Relaxed surfaces of Cs2Zn3SnTe6 (C2/c)

Miller indices refer to the conventional cell with roughly a = 12.2 Å, b = 12.2 Å, c = 24.0 Å, beta = 97.3°. A slab's termination, or an adsorbate's site, needn't be the most stable one. Unless it was free, the lattice is the bulk crystal's, which may come from another functional.

A (001) slab (8 Cs, 4 Sn, 24 Te and 12 Zn atoms), relaxed in r2SCAN+rVV10:
48
Lattice="8.5632 0 0 0.0001 8.5632 0 0 0 37.5549" pbc="T T F"
Te 0.077 7.501 8.125
Te 4.208 7.501 8.125
Cs 0.029 3.202 8.86
Cs 4.255 3.207 8.862
Sn 6.424 7.496 9.734
Zn 2.143 7.498 9.85
Te 2.143 1.158 11.226
Te 2.142 5.268 11.217
Te 6.423 1.221 11.328
Te 6.424 5.201 11.317
Zn 0.108 0.96 12.821
Zn 4.177 0.958 12.823
Zn 0.106 5.463 12.812
Zn 4.178 5.463 12.812
Te 4.457 3.215 14.307
Te 8.391 3.214 14.307
Te 4.402 7.488 14.417
Te 8.445 7.489 14.417
Zn 2.142 7.489 15.686
Sn 2.142 3.216 15.831
Cs 6.423 1.045 16.889
Cs 6.425 5.373 16.949
Te 2.142 0.992 17.44
Te 2.143 5.432 17.45
Te 6.421 3.131 20.105
Te 6.421 7.571 20.115
Cs 2.139 3.19 20.606
Cs 2.14 7.518 20.666
Sn 6.421 5.347 21.724
Zn 6.421 1.074 21.868
Te 0.118 1.074 23.138
Te 4.161 1.075 23.137
Te 0.172 5.349 23.248
Te 4.107 5.349 23.247
Zn 4.385 3.1 24.743
Zn 8.457 3.1 24.743
Zn 4.386 7.605 24.732
Zn 8.456 7.604 24.734
Te 2.139 3.362 26.238
Te 2.14 7.342 26.227
Te 6.421 3.295 26.338
Te 6.42 7.405 26.329
Zn 6.421 1.065 27.705
Sn 2.14 1.067 27.821
Cs 4.309 5.356 28.693
Cs 8.534 5.361 28.695
Te 4.355 1.062 29.43
Te 8.487 1.062 29.43

A (11-1) slab (16 Cs, 8 Sn, 48 Te and 24 Zn atoms), relaxed in r2SCAN+rVV10 with the first 58 atoms held:
96
Lattice="8.5632 0 0 -2.1454 24.6799 0 0 0 35.8187" pbc="T T F"
Te 1.075 6.476 12.755
Te 5.349 6.584 12.785
Sn 1.068 11.448 13.512
Te 3.028 19.148 13.647
Te -0.895 19.155 13.645
Te 3.39 9.985 13.903
Te 7.313 9.978 13.905
Sn 5.35 17.685 14.038
Te 1.069 22.55 14.765
Te 5.343 22.657 14.795
Te 1.067 13.585 15.235
Cs 7.522 4.605 15.346
Cs 5.354 13.09 15.307
Cs 3.186 4.544 15.363
Zn -1.182 21.182 15.43
Zn 3.313 21.174 15.43
Te 0.987 1.489 16.19
Te 5.436 1.501 16.186
Cs 1.063 17.232 16.413
Zn 3.107 9.119 16.459
Zn 7.598 9.112 16.462
Te 5.349 7.597 16.575
Te 5.351 16.718 16.607
Zn 5.343 24.471 16.648
Sn 1.071 24.622 16.607
Te 1.075 7.52 16.656
Zn 1.068 12.408 17.677
Te -0.953 20.178 17.811
Te 3.086 20.172 17.812
Te 3.332 11.188 18.006
Te 7.371 11.183 18.008
Zn 5.35 18.952 18.141
Sn 5.347 6.738 19.212
Zn 1.075 6.889 19.171
Te 1.067 14.642 19.211
Te 1.069 23.764 19.244
Te 5.344 23.84 19.163
Cs 5.355 14.128 19.406
Zn -1.18 22.248 19.356
Zn 3.311 22.241 19.36
Te 3.127 5.179 19.633
Te 7.576 5.191 19.629
Zn 3.105 10.186 20.389
Zn 7.6 10.178 20.389
Cs 1.042 2.076 20.473
Cs 5.377 2.136 20.455
Cs 1.064 18.27 20.511
Te 5.351 17.775 20.584
Te 1.075 8.703 21.024
Te 5.349 8.811 21.054
Sn 1.068 13.675 21.78
Te -0.895 21.382 21.913
Te 3.028 21.375 21.915
Te 3.391 12.212 22.172
Te 7.313 12.205 22.174
Sn 5.35 19.912 22.307
Te 3.215 0.096 23.033
Te 7.489 0.204 23.064
Te 1.071 5.067 8.384
Te 5.352 5.179 8.404
Zn 3.103 6.542 8.837
Zn 7.601 6.541 8.838
Te 3.384 8.915 9.691
Te 7.319 8.913 9.695
Zn 1.069 9.908 10.017
Te 1.068 12.351 10.905
Zn 1.076 4.562 10.989
Cs 5.347 12.086 11.035
Sn 5.349 4.4 11.079
Te 3.114 2.922 11.63
Te 7.591 2.938 11.642
Zn 3.124 7.985 12.173
Zn 7.581 7.978 12.174
Cs 1.054 16.135 12.202
Te 5.36 15.564 12.322
Cs -1.094 24.596 12.547
Cs 5.372 0.007 12.557
Cs 3.192 6.673 23.261
Cs 7.512 6.764 23.272
Te 1.059 15.796 23.497
Cs 5.364 15.225 23.616
Zn -1.163 23.383 23.644
Zn 3.294 23.375 23.646
Te 0.973 3.743 24.177
Te 5.449 3.758 24.189
Sn 3.215 2.28 24.74
Zn 7.488 2.118 24.83
Cs 1.071 19.274 24.783
Te 5.35 19.009 24.914
Zn 5.349 21.452 25.801
Te -0.901 22.447 26.124
Te 3.035 22.445 26.128
Zn 0.963 0.139 26.981
Zn 5.461 0.138 26.981
Te 3.212 1.501 27.415
Te 7.493 1.614 27.434

A (10-1) slab (16 Cs, 8 Sn, 48 Te and 24 Zn atoms), relaxed in r2SCAN+rVV10 with the first 36 atoms held:
96
Lattice="12.1101 0 0 0 25.5007 0 0 0 29.699" pbc="T T F"
Te 9.712 11.498 12.787
Te 8.453 24.248 12.787
Te 3.875 11.667 12.944
Te 2.181 24.417 12.944
Zn 2.274 6.938 13.042
Zn 3.781 19.689 13.042
Sn 6.816 0.753 13.778
Te 6.938 8.698 13.849
Sn 11.349 13.504 13.778
Te 11.227 21.449 13.849
Te 0.675 8.693 14.084
Te 5.38 21.443 14.084
Te 8.386 2.821 14.669
Zn 2.272 10.64 14.707
Te 9.779 15.571 14.669
Zn 3.783 23.39 14.707
Cs 2.246 2.271 14.799
Cs 3.809 15.021 14.799
Cs 9.864 6.35 14.9
Cs 8.301 19.1 14.9
Te 3.724 5.8 15.03
Zn 8.327 10.731 14.992
Te 2.331 18.55 15.03
Zn 9.838 23.481 14.992
Te 6.73 12.678 15.615
Te 11.435 25.428 15.615
Sn 5.294 7.867 15.921
Te 0.883 12.672 15.85
Sn 0.761 20.618 15.921
Te 5.172 25.423 15.85
Zn 9.836 1.682 16.657
Zn 8.329 14.433 16.657
Te 9.93 9.704 16.755
Te 8.236 22.454 16.755
Te 3.657 9.873 16.912
Te 2.398 22.624 16.912
Te 0.614 6.557 8.232
Te 5.441 19.307 8.232
Cs 2.992 3.997 9.488
Cs 3.063 16.747 9.488
Te 9.51 3.687 9.578
Te 8.655 16.438 9.578
Zn 1.719 8.306 9.734
Zn 4.336 21.056 9.734
Te 0.503 10.542 9.884
Te 5.553 23.292 9.884
Sn 11.114 5.691 10.324
Sn 7.051 18.441 10.324
Te 3.874 7.54 10.971
Te 2.181 20.29 10.971
Te 9.576 7.784 11.256
Te 8.589 20.535 11.256
Zn 1.826 11.995 11.44
Zn 4.229 24.745 11.44
Te 5.075 1.702 11.864
Cs 6.861 5.167 11.947
Te 0.98 14.453 11.864
Cs 11.304 17.918 11.947
Cs 11.046 1.417 12.043
Zn 11.376 9.508 12.013
Cs 7.12 14.167 12.043
Zn 6.789 22.259 12.013
Te 0.711 4.841 12.426
Te 5.344 17.592 12.426
Zn 4.817 9.361 12.456
Zn 1.238 22.112 12.456
Zn 10.872 12.009 17.243
Zn 7.293 24.76 17.243
Te 11.399 3.779 17.273
Te 6.766 16.529 17.273
Cs 1.064 7.203 17.656
Zn 5.321 11.862 17.686
Cs 4.991 19.954 17.656
Zn 0.734 24.613 17.686
Cs 5.249 3.453 17.752
Te 7.035 6.918 17.835
Cs 0.806 16.204 17.752
Te 11.13 19.669 17.835
Zn 7.881 9.376 18.259
Zn 10.284 22.126 18.259
Te 2.534 0.836 18.443
Te 3.521 13.586 18.443
Te 8.236 1.081 18.728
Te 9.929 13.831 18.728
Sn 0.996 2.929 19.375
Sn 5.059 15.68 19.375
Te 6.558 10.829 19.815
Te 11.608 23.579 19.815
Zn 10.391 0.314 19.965
Zn 7.774 13.065 19.965
Te 2.6 4.933 20.121
Te 3.455 17.684 20.121
Cs 9.118 4.623 20.211
Cs 9.047 17.374 20.211
Te 11.496 2.064 21.467
Te 6.669 14.814 21.467

A (11-2) slab (16 Cs, 8 Sn, 48 Te and 24 Zn atoms), relaxed in r2SCAN+rVV10:
96
Lattice="8.5632 0 0 -2.1453 28.1485 0 0 0 29.7985" pbc="T T F"
Te 1.075 10.392 8.624
Te 5.347 10.459 8.64
Zn 3.137 11.921 8.67
Zn 7.567 11.911 8.678
Te 3.387 14.423 8.771
Te 7.311 14.413 8.78
Zn 1.065 15.478 8.835
Cs 7.503 7.191 9.027
Te 1.063 18.057 8.987
Cs 3.193 7.153 9.128
Cs 5.354 17.889 9.196
Cs 1.063 22.081 9.156
Te 5.349 21.564 9.531
Te -0.936 25.363 9.8
Te 3.066 25.358 9.805
Te 3.211 0.716 9.995
Te 7.49 0.845 9.979
Te 5.434 4.67 10.64
Te 0.982 4.67 10.671
Sn 5.349 24.049 10.658
Zn -1.193 27.703 11.019
Zn 3.323 27.699 11.02
Sn 3.212 3.137 11.246
Zn 7.487 2.987 11.366
Zn 1.074 10.545 11.351
Zn -1.003 14.234 11.445
Zn 3.143 14.245 11.436
Sn 5.346 10.412 11.566
Sn 1.067 17.963 11.765
Te 1.077 12.931 12.347
Te 3.038 9.099 12.43
Te 7.662 9.088 12.385
Te 5.345 13.067 12.46
Te 7.293 16.641 12.501
Te 3.413 16.652 12.491
Te 1.066 20.465 12.792
Cs 1.058 24.308 12.949
Cs 5.355 20.105 13.061
Te 5.356 23.816 13.443
Te -0.964 27.468 13.637
Te 3.094 27.454 13.638
Te 3.217 3.123 14.041
Te 7.478 3.169 13.982
Cs 5.387 6.342 14.23
Cs 1.027 6.25 14.314
Zn 5.351 26.327 14.278
Zn 0.976 1.701 14.55
Zn 5.438 1.682 14.561
Zn -0.976 16.528 15.249
Zn 3.126 16.548 15.238
Cs 7.536 11.98 15.485
Zn 1.068 20.051 15.521
Cs 3.177 11.887 15.569
Te 1.086 15.061 15.817
Te 5.347 15.107 15.758
Te -1.181 18.91 16.161
Te 3.324 18.924 16.16
Te 1.063 22.562 16.355
Cs 1.063 26.273 16.738
Cs 5.361 22.07 16.85
Te 5.352 25.913 17.007
Te 1.271 1.588 17.298
Te 5.151 1.578 17.307
Te 3.219 5.163 17.339
Te 0.901 9.142 17.414
Te 5.526 9.13 17.369
Te 7.487 5.298 17.452
Sn 7.497 0.267 18.034
Sn 3.218 7.817 18.233
Zn 1.004 3.996 18.354
Zn 5.42 3.984 18.363
Zn 7.489 7.685 18.447
Zn 1.077 15.243 18.433
Sn 5.352 15.092 18.552
Zn -0.952 18.675 18.78
Zn 3.096 18.679 18.778
Te -0.982 13.56 19.128
Sn 1.069 22.329 19.141
Te 3.13 13.559 19.158
Te 1.074 17.385 19.82
Te 5.353 17.514 19.804
Te -1.209 21.015 19.998
Te 3.352 21.02 19.993
Te 1.069 24.814 20.268
Cs 3.209 0.341 20.602
Cs 5.355 24.297 20.642
Cs 5.371 11.077 20.671
Te 7.501 0.172 20.811
Cs 1.06 11.039 20.772
Zn 7.499 2.752 20.963
Te 1.253 3.817 21.018
Te 5.176 3.807 21.027
Zn 0.997 6.319 21.12
Zn 5.427 6.308 21.128
Te 3.216 7.77 21.159
Te 7.489 7.838 21.175
